Relaxed surfaces of H7Ba4C12KNa (P3m1)

Miller indices refer to the conventional cell with roughly a = 4.3 Å, c = 22.6 Å. A slab's termination, or an adsorbate's site, needn't be the most stable one. Unless it was free, the lattice is the bulk crystal's, which may come from another functional.

A (0001) slab (4 Ba, 12 C, 7 H, 1 K and 1 Na atoms), relaxed in r2SCAN with the first 17 atoms held:
25
Lattice="4.3276 0 0 -2.1638 3.7478 0 0 0 36.3116" pbc="T T F"
C -0.721 1.25 13.544
C 0.721 1.25 13.544
C -1.442 2.499 13.544
C 1.442 2.499 13.544
C -0.721 3.747 13.544
C 0.721 3.747 13.544
Ba 2.164 1.249 16.346
H 0 2.499 16.744
H 0 0 17.901
H 2.164 1.249 19.047
Ba 0 2.499 19.412
C 1.443 0.001 22.246
C 2.885 0.001 22.246
C 0.722 1.249 22.246
C 3.605 1.249 22.246
C 1.443 2.498 22.246
C 2.884 2.498 22.246
Na 2.164 1.249 7.938
H 0 2.499 8.002
H 2.164 1.249 10.148
Ba 0 2.499 10.922
Ba 2.164 1.249 24.89
H 0 2.499 25.585
H 2.164 1.249 27.678
K 0 2.499 28.252

A (01-13) slab (16 Ba, 48 C, 28 H, 4 K and 4 Na atoms), relaxed in r2SCAN with the first 35 atoms held:
100
Lattice="4.3276 0 0 -2.1638 25.5591 0 0 0 29.2649" pbc="T T F"
H 2.164 12.174 12.342
H 0 9.144 12.435
C 0.721 5.538 12.809
C 3.607 5.538 12.809
H 0 25.056 12.987
H 0 2.115 13.096
C -0.721 21.634 13.273
C 0.721 21.634 13.273
H 2.164 15.653 13.42
H 0 18.035 13.644
C 1.443 6.088 13.933
C 2.884 6.088 13.933
Ba 2.164 8.973 13.91
Ba 2.164 25.249 14.284
C -1.442 22.183 14.394
C 1.442 22.183 14.394
K 2.164 13.18 14.631
Na 0 16.015 14.633
H 2.164 1.635 14.722
C 0.722 6.637 15.054
C 3.605 6.637 15.054
Ba 0 3.543 15.179
C -0.721 22.733 15.516
C 0.721 22.733 15.516
Ba 0 19.818 15.553
H 0 13.823 15.708
H 2.164 10.792 15.801
C 1.443 7.186 16.175
C 2.885 7.186 16.175
H 0 1.146 16.353
H 2.164 3.764 16.461
C -1.443 23.283 16.639
C 1.443 23.283 16.639
H 0 17.301 16.786
H 2.164 19.683 17.01
H 0 25.239 6.545
K 2.164 9.619 7.603
Ba 0 0.29 7.7
C 0.647 3.173 8.541
C 3.68 3.173 8.541
Ba 0 16.261 8.759
H 0 9.768 8.952
H 2.164 7.588 9.105
H 2.164 23.639 9.293
C -0.679 18.745 9.44
C 0.679 18.745 9.44
H 2.164 0.332 9.505
C 1.456 3.845 9.497
C 2.872 3.845 9.497
H 2.164 15.986 10.088
C -1.446 19.791 10.05
C 1.446 19.791 10.05
Ba 0 7.351 10.313
H 0 14.13 10.497
C 0.72 4.419 10.597
C 3.608 4.419 10.597
Ba 0 23.658 10.66
K 0 11.497 10.988
C -0.722 20.514 11.066
C 0.722 20.514 11.066
Na 2.164 14.233 11.34
H 2.164 25.43 11.509
Ba 2.164 1.718 11.662
C 1.447 4.974 11.71
C 2.881 4.974 11.71
Ba 2.164 17.836 11.926
C -1.447 21.086 12.167
C 1.447 21.086 12.167
C 0.716 7.784 17.258
C 3.611 7.784 17.258
Ba 0 11.083 17.487
C -0.716 23.841 17.739
C 0.716 23.841 17.739
Ba 2.164 1.528 17.839
Na 2.164 17.66 18.046
K 0 15.068 18.073
H 0 3.376 18.291
C 1.443 8.401 18.337
C 2.885 8.401 18.337
Ba 2.164 5.351 18.661
C -1.442 24.405 18.845
C 1.442 24.405 18.845
Ba 2.164 21.47 19.103
C -0.72 9.149 19.335
C 0.72 9.149 19.335
H 0 12.966 19.308
H 2.164 15.637 19.295
C 1.477 10.208 19.94
C 2.851 10.208 19.94
C -0.714 25.062 19.902
C 0.714 25.062 19.902
H 2.164 18.863 20.013
H 2.164 3.264 20.057
H 0 5.425 20.156
H 0 20.932 20.235
Na 0 18.806 20.575
C 0.668 0.403 20.683
C 3.659 0.403 20.683
Ba 2.164 12.598 20.688
Ba 0 2.983 21.225

A (10-16) slab (16 Ba, 48 C, 28 H, 4 K and 4 Na atoms), relaxed in r2SCAN with the first 37 atoms held:
100
Lattice="4.3276 0 0 0 32.1328 0 0 0 26.2726" pbc="T T F"
H 2.164 28.57 11.214
H 0 26.877 11.304
K 0 9.172 11.448
Na 0 12.739 11.445
H 2.164 25.176 11.387
C 0.721 0.472 11.667
C 3.607 0.472 11.667
C 1.442 20.268 11.825
C 2.886 20.268 11.825
Ba 0 24.018 12.001
H 2.164 4.65 12.265
H 2.164 8.372 12.413
Ba 0 3.203 12.596
C 1.443 31.729 12.561
C 2.884 31.729 12.561
Ba 2.164 15.764 12.659
C 0.721 19.394 12.717
C 3.607 19.394 12.717
H 0 14.345 13.018
Ba 2.164 27.082 13.254
H 0 11.139 13.375
C 0.722 30.855 13.453
C 3.605 30.855 13.453
C 1.443 18.519 13.61
C 2.885 18.519 13.61
H 0 25.947 13.891
H 2.164 24.254 13.981
K 2.164 6.549 14.125
Na 2.164 10.116 14.122
H 0 22.553 14.064
C 1.443 29.982 14.344
C 2.885 29.982 14.344
C 0.722 17.645 14.502
C 3.605 17.645 14.502
Ba 2.164 21.395 14.678
H 0 2.027 14.942
H 0 5.749 15.09
H 0 0.31 6.452
Ba 2.164 0.614 7.532
C 0.663 4.104 8.359
C 3.664 4.104 8.359
C 1.509 23.849 8.531
C 2.819 23.849 8.531
K 2.164 11.619 8.627
H 0 27.945 8.625
H 2.164 17.518 8.949
C 1.451 3.13 9.063
C 2.877 3.13 9.063
H 2.164 30.741 9.102
C 0.718 22.869 9.17
C 3.61 22.869 9.17
Ba 2.164 26.62 9.235
Na 2.164 15.381 9.276
H 0 7.464 9.513
Ba 2.164 6.065 9.676
H 0 11.238 9.811
Ba 0 18.558 9.756
C 0.717 2.197 9.893
C 3.611 2.197 9.893
C 1.444 21.964 10.016
C 2.884 21.964 10.016
Ba 0 29.756 10.46
H 2.164 13.687 10.72
C 1.448 1.33 10.782
C 2.88 1.33 10.782
H 0 16.23 10.836
C 0.721 21.133 10.942
C 3.606 21.133 10.942
C 0.717 29.121 15.228
C 3.611 29.121 15.228
Ba 0 12.976 15.334
C 1.446 16.785 15.394
C 2.881 16.785 15.394
Ba 2.164 0.509 15.57
H 2.164 11.776 15.714
H 2.164 8.626 15.868
C 1.449 28.182 16.035
C 2.879 28.182 16.035
H 0 20.546 16.088
Ba 0 24.432 16.091
C 0.728 15.905 16.286
C 3.6 15.905 16.286
Na 0 8.862 16.433
H 2.164 23.138 16.588
K 0 3.846 16.943
C 0.713 27.263 16.879
C 3.615 27.263 16.879
H 2.164 2.498 17.223
C 1.427 15.032 17.176
C 2.9 15.032 17.176
H 0 10.792 17.457
Ba 0 18.557 17.606
H 2.164 30.982 17.847
C 0.704 14.033 17.893
C 3.623 14.033 17.893
C 1.509 26.675 17.917
C 2.819 26.675 17.917
Ba 0 29.492 18.282
Ba 2.164 11.813 18.533
H 2.164 18.71 18.727

A (01-13) slab (16 Ba, 48 C, 28 H, 4 K and 4 Na atoms), relaxed in r2SCAN with the first 35 atoms held:
100
Lattice="4.3276 0 0 -2.1638 25.5591 0 0 0 29.3533" pbc="T T F"
H 2.164 12.174 12.342
H 0 9.144 12.435
C 0.721 5.538 12.809
C 3.607 5.538 12.809
H 0 25.056 12.987
H 0 2.115 13.096
C -0.721 21.634 13.273
C 0.721 21.634 13.273
H 2.164 15.653 13.42
H 0 18.035 13.644
C 1.443 6.088 13.933
C 2.884 6.088 13.933
Ba 2.164 8.973 13.91
Ba 2.164 25.249 14.284
C -1.442 22.183 14.394
C 1.442 22.183 14.394
K 2.164 13.18 14.631
Na 0 16.015 14.633
H 2.164 1.635 14.722
C 0.722 6.637 15.054
C 3.605 6.637 15.054
Ba 0 3.543 15.179
C -0.721 22.733 15.516
C 0.721 22.733 15.516
Ba 0 19.818 15.553
H 0 13.823 15.708
H 2.164 10.792 15.801
C 1.443 7.186 16.175
C 2.885 7.186 16.175
H 0 1.146 16.353
H 2.164 3.764 16.461
C -1.443 23.283 16.639
C 1.443 23.283 16.639
H 0 17.301 16.786
H 2.164 19.683 17.01
K 2.164 9.761 7.657
Ba 0 0.3 8.206
C 0.668 2.881 8.752
C 3.66 2.881 8.752
Ba 0 16.221 8.785
H 0 9.776 9.032
H 2.164 7.603 9.056
H 2.164 23.437 9.292
H 2.164 0.03 9.381
C -0.678 18.741 9.42
C 0.678 18.741 9.42
C 1.448 3.771 9.542
C 2.879 3.771 9.542
C -1.447 19.773 10.049
C 1.447 19.773 10.049
H 2.164 15.99 10.104
Ba 0 7.363 10.286
C 0.722 4.42 10.602
C 3.606 4.42 10.602
H 0 14.183 10.596
Ba 0 23.505 10.779
K 0 11.53 11.005
C -0.721 20.482 11.077
C 0.721 20.482 11.077
H 2.164 25.462 11.162
Na 2.164 14.257 11.388
Ba 2.164 1.743 11.624
C 1.447 4.985 11.707
C 2.881 4.985 11.707
Ba 2.164 17.842 11.945
C -1.447 21.064 12.174
C 1.447 21.064 12.174
C 0.717 7.768 17.262
C 3.611 7.768 17.262
Ba 0 11.136 17.521
C -0.716 23.852 17.735
C 0.716 23.852 17.735
Ba 2.164 1.56 17.809
H 0 3.4 17.948
K 0 15.079 18.093
Na 2.164 17.669 18.056
C 1.443 8.383 18.339
C 2.885 8.383 18.339
Ba 2.164 5.205 18.769
C -1.444 24.408 18.848
C 1.444 24.408 18.848
Ba 2.164 21.475 19.105
C -0.721 9.148 19.32
C 0.721 9.148 19.32
H 2.164 15.66 19.293
H 0 12.992 19.364
H 2.164 2.982 19.937
C 1.476 10.218 19.909
C 2.852 10.218 19.909
C -0.707 24.995 19.943
C 0.707 24.995 19.943
H 2.164 18.875 20.025
H 0 5.247 20.132
H 0 20.912 20.183
Na 0 18.808 20.612
Ba 2.164 12.574 20.743
C 0.647 0.134 20.879
C 3.681 0.134 20.879
Ba 0 3.022 21.728
H 2.164 3.656 22.871

A (10-10) slab (12 Ba, 36 C, 21 H, 3 K and 3 Na atoms), relaxed in r2SCAN with the first 30 atoms held:
75
Lattice="4.3276 0 0 0 22.9533 0 0 0 29.5436" pbc="T T F"
C 1.443 4.331 12.897
C 2.885 4.331 12.897
C 1.443 18.582 12.899
C 2.885 18.582 12.899
H 0 22.938 12.898
Ba 2.164 1.497 14.147
C 0.721 4.331 14.148
C 3.607 4.331 14.148
H 2.164 7.734 14.147
K 2.164 10.392 14.147
H 2.164 13.146 14.147
Ba 2.164 15.949 14.147
C 0.722 18.582 14.147
C 3.605 18.582 14.147
H 2.164 21.782 14.147
H 0 1.132 15.396
C 1.442 4.331 15.397
C 2.886 4.331 15.397
Ba 0 6.932 15.396
H 0 10.496 15.396
Na 0 12.938 15.396
H 0 15.187 15.396
C 1.443 18.582 15.396
C 2.884 18.582 15.396
Ba 0 21.384 15.396
C 0.721 4.331 16.645
C 3.607 4.331 16.645
C 0.721 18.582 16.647
C 3.607 18.582 16.647
H 2.164 22.938 16.646
C 1.514 17.57 8.229
C 2.813 17.57 8.229
C 0.709 18.243 9.198
C 3.619 18.243 9.198
H 0 7.616 9.959
Ba 0 15.65 9.994
K 0 10.302 10.135
H 0 22.229 10.184
Ba 0 1.964 10.329
C 1.445 18.498 10.423
C 2.883 18.498 10.423
H 0 13.026 10.519
Ba 2.164 6.443 10.962
H 2.164 1.165 11.355
H 2.164 10.571 11.509
Ba 2.164 21.48 11.527
H 2.164 15.224 11.567
C 0.696 4.253 11.67
C 3.631 4.253 11.67
Na 2.164 12.866 11.658
C 0.716 18.556 11.661
C 3.611 18.556 11.661
C 1.447 4.444 17.873
C 2.881 4.444 17.873
H 0 13.146 17.863
C 1.491 18.458 17.851
C 2.837 18.458 17.851
K 0 10.498 17.963
H 0 21.654 17.97
Ba 0 1.256 18.088
H 0 7.891 18.102
Ba 0 16.119 18.367
Na 2.164 12.981 19.04
C 0.719 4.698 19.077
C 3.609 4.698 19.077
H 2.164 0.671 19.322
H 2.164 15.099 19.347
H 2.164 10.681 19.445
Ba 2.164 20.877 19.642
Ba 2.164 7.942 20.079
C 1.45 5.142 20.237
C 2.878 5.142 20.237
H 0 20.883 20.917
C 0.661 5.891 21.168
C 3.667 5.891 21.168

A (10-10) slab (20 Ba, 60 C, 35 H, 5 K and 5 Na atoms), relaxed in r2SCAN with the first 30 atoms held:
125
Lattice="4.3276 0 0 0 22.9533 0 0 0 37.0393" pbc="T T F"
C 0.721 4.331 16.645
C 3.607 4.331 16.645
C 0.721 18.582 16.647
C 3.607 18.582 16.647
H 2.164 22.938 16.646
Ba 0 1.497 17.895
C 1.443 4.331 17.896
C 2.884 4.331 17.896
H 0 7.734 17.895
K 0 10.392 17.895
H 0 13.146 17.895
Ba 0 15.949 17.895
C 1.442 18.582 17.895
C 2.886 18.582 17.895
H 0 21.782 17.895
H 2.164 1.132 19.144
C 0.722 4.331 19.144
C 3.605 4.331 19.144
Ba 2.164 6.932 19.144
H 2.164 10.496 19.144
Na 2.164 12.938 19.144
H 2.164 15.187 19.144
C 0.721 18.582 19.143
C 3.607 18.582 19.143
Ba 2.164 21.384 19.144
C 1.443 4.331 20.393
C 2.885 4.331 20.393
C 1.443 18.582 20.394
C 2.885 18.582 20.394
H 0 22.938 20.394
C 1.515 17.634 8.224
C 2.813 17.634 8.224
C 0.707 18.276 9.22
C 3.62 18.276 9.22
Ba 0 15.633 9.842
K 0 10.246 9.902
H 0 7.551 9.962
H 0 22.205 9.979
Ba 0 1.943 10.188
H 0 12.996 10.305
C 1.445 18.526 10.442
C 2.883 18.526 10.442
Ba 2.164 6.403 11.025
H 2.164 1.136 11.133
H 2.164 10.576 11.248
Ba 2.164 21.495 11.313
Na 2.164 12.84 11.441
H 2.164 15.167 11.412
C 0.693 4.139 11.697
C 3.635 4.139 11.697
C 0.718 18.62 11.682
C 3.61 18.62 11.682
H 0 0.21 12.552
C 1.44 4.259 12.92
C 2.888 4.259 12.92
C 1.446 18.677 12.918
C 2.881 18.677 12.918
H 2.164 7.508 13.693
K 2.164 10.212 13.802
Ba 2.164 1.513 13.902
H 2.164 21.788 13.913
Ba 2.164 15.988 13.978
H 2.164 13.075 14.116
C 0.72 4.311 14.168
C 3.608 4.311 14.168
C 0.721 18.635 14.162
C 3.607 18.635 14.162
H 0 1.133 15.27
Ba 0 6.998 15.26
H 0 9.93 15.263
Na 0 13.009 15.328
H 0 15.257 15.307
C 1.443 4.327 15.409
C 2.885 4.327 15.409
C 1.446 18.608 15.403
C 2.882 18.608 15.403
Ba 0 21.425 15.358
C 0.717 4.304 21.632
C 3.611 4.304 21.632
C 0.719 18.595 21.63
C 3.608 18.595 21.63
Ba 2.164 1.425 21.733
Ba 2.164 15.921 21.744
H 2.164 21.692 21.718
K 2.164 10.378 21.76
H 2.164 13.189 21.805
H 2.164 7.625 21.881
C 1.444 4.253 22.868
C 2.883 4.253 22.868
C 1.445 18.599 22.874
C 2.883 18.599 22.874
H 0 1.175 23.064
H 0 10.603 23.157
Na 0 13.039 23.177
H 0 15.343 23.176
Ba 0 21.456 23.169
Ba 0 6.874 23.331
H 2.164 0.074 24.13
C 0.715 4.196 24.109
C 3.613 4.196 24.109
C 0.715 18.589 24.118
C 3.613 18.589 24.118
C 1.448 4.365 25.333
C 2.88 4.365 25.333
C 1.493 18.568 25.329
C 2.834 18.568 25.329
H 0 13.251 25.606
Ba 0 1.327 25.718
K 0 10.59 25.716
H 0 21.728 25.712
H 0 7.984 25.926
Ba 0 16.228 25.969
C 0.718 4.675 26.531
C 3.61 4.675 26.531
Na 2.164 13.097 26.772
H 2.164 0.677 26.954
H 2.164 15.239 26.973
H 2.164 10.773 27.211
Ba 2.164 20.821 27.304
C 1.449 5.14 27.678
C 2.878 5.14 27.678
Ba 2.164 7.988 27.821
H 0 20.542 28.579
C 0.662 5.84 28.653
C 3.666 5.84 28.653

A (11-20) slab (20 Ba, 60 C, 35 H, 5 K and 5 Na atoms), relaxed in r2SCAN with the first 44 atoms held:
125
Lattice="7.4957 0 0 0 22.9533 0 0 0 25.8984" pbc="T T F"
C 1.249 4.331 11.505
C 3.749 4.331 11.507
C 6.246 4.331 11.507
C 1.25 18.582 11.507
C 3.747 18.582 11.507
C 6.247 18.582 11.505
H 4.997 1.132 12.228
Ba 2.499 1.497 12.228
Ba 4.997 6.932 12.228
H 2.499 7.734 12.228
K 2.499 10.392 12.228
H 4.997 10.496 12.228
Na 4.997 12.938 12.228
H 2.499 13.146 12.228
H 4.997 15.187 12.228
Ba 2.499 15.949 12.228
Ba 4.997 21.384 12.228
H 2.499 21.782 12.228
H 0 22.938 12.228
C 1.249 4.331 12.95
C 3.749 4.331 12.948
C 6.246 4.331 12.948
C 1.25 18.582 12.948
C 3.747 18.582 12.949
C 6.247 18.582 12.95
C 0.001 4.331 13.671
C 2.498 4.331 13.671
C 4.997 4.331 13.669
C 2.499 18.582 13.669
C 4.998 18.582 13.671
C 7.495 18.582 13.671
H 1.249 1.132 14.391
Ba 6.246 1.497 14.391
Ba 1.249 6.932 14.391
H 6.246 7.734 14.391
K 6.246 10.392 14.391
H 1.249 10.496 14.391
Na 1.249 12.938 14.391
H 6.246 13.146 14.391
H 1.249 15.187 14.391
Ba 6.246 15.949 14.391
Ba 1.249 21.384 14.391
H 6.246 21.782 14.391
H 3.748 22.938 14.391
Ba 4.704 5.506 6.784
Ba 2.763 17.178 6.891
H 4.811 0.975 7.403
H 2.672 21.896 7.448
K 2.668 10.2 7.504
H 5.097 11.061 7.472
Ba 2.337 1.599 7.741
Ba 5.143 21.251 7.718
H 3.219 7.47 7.762
H 4.398 15.327 7.868
H 7.487 22.909 7.953
Na 4.436 13.063 8.11
H 2.276 12.686 8.289
C 1.259 4.186 8.606
C 6.238 4.351 8.627
C 1.257 18.513 8.629
C 6.237 18.686 8.604
C 3.753 4.088 8.668
C 3.743 18.752 8.657
C 0.001 4.29 9.319
C 0 18.599 9.319
C 5.006 18.687 9.346
C 2.488 4.188 9.35
C 4.997 4.267 9.365
C 2.498 18.613 9.364
Ba 6.13 1.43 9.689
Ba 1.374 6.974 9.65
H 1.378 9.627 9.733
K 6.245 10.31 9.716
Ba 6.14 15.947 9.697
Ba 1.347 21.453 9.704
H 3.735 22.937 9.918
H 1.247 1.185 9.997
Na 1.174 13.151 10.043
H 6.141 13.207 10.028
H 6.222 21.692 9.987
H 6.522 7.66 10.399
H 0.983 15.322 10.354
C 0.002 4.31 10.791
C 2.498 4.31 10.802
C 4.999 4.316 10.813
C 2.497 18.594 10.812
C 4.997 18.596 10.801
C 7.494 18.6 10.792
C 2.497 4.275 15.101
C 4.999 4.325 15.098
C 7.483 4.308 15.107
C 0.013 18.598 15.107
C 2.497 18.58 15.097
C 4.999 18.629 15.101
C 1.24 4.285 15.814
C 3.752 4.293 15.791
C 6.24 4.355 15.821
C 1.257 18.543 15.819
C 3.745 18.605 15.792
C 6.256 18.616 15.815
H 2.675 12.86 16.043
Na 4.817 13.035 16.298
H 0.005 22.913 16.339
H 4.812 1.048 16.677
Ba 2.311 1.413 16.701
H 2.401 7.62 16.703
K 2.599 10.383 16.706
H 5.167 15.27 16.731
Ba 5.194 21.468 16.712
H 2.693 21.829 16.666
H 5.176 10.92 16.842
C 3.749 4.372 17.235
C 3.748 18.5 17.234
C 1.233 4.402 17.269
C 6.238 4.588 17.268
C 1.259 18.296 17.263
C 6.263 18.479 17.269
C 4.97 4.728 17.936
C 2.526 18.137 17.929
C 2.498 4.371 17.951
C 0.002 4.735 17.961
C 0.001 18.145 17.954
C 4.998 18.48 17.953
Ba 4.328 16.332 19.003
Ba 3.146 6.478 19.052
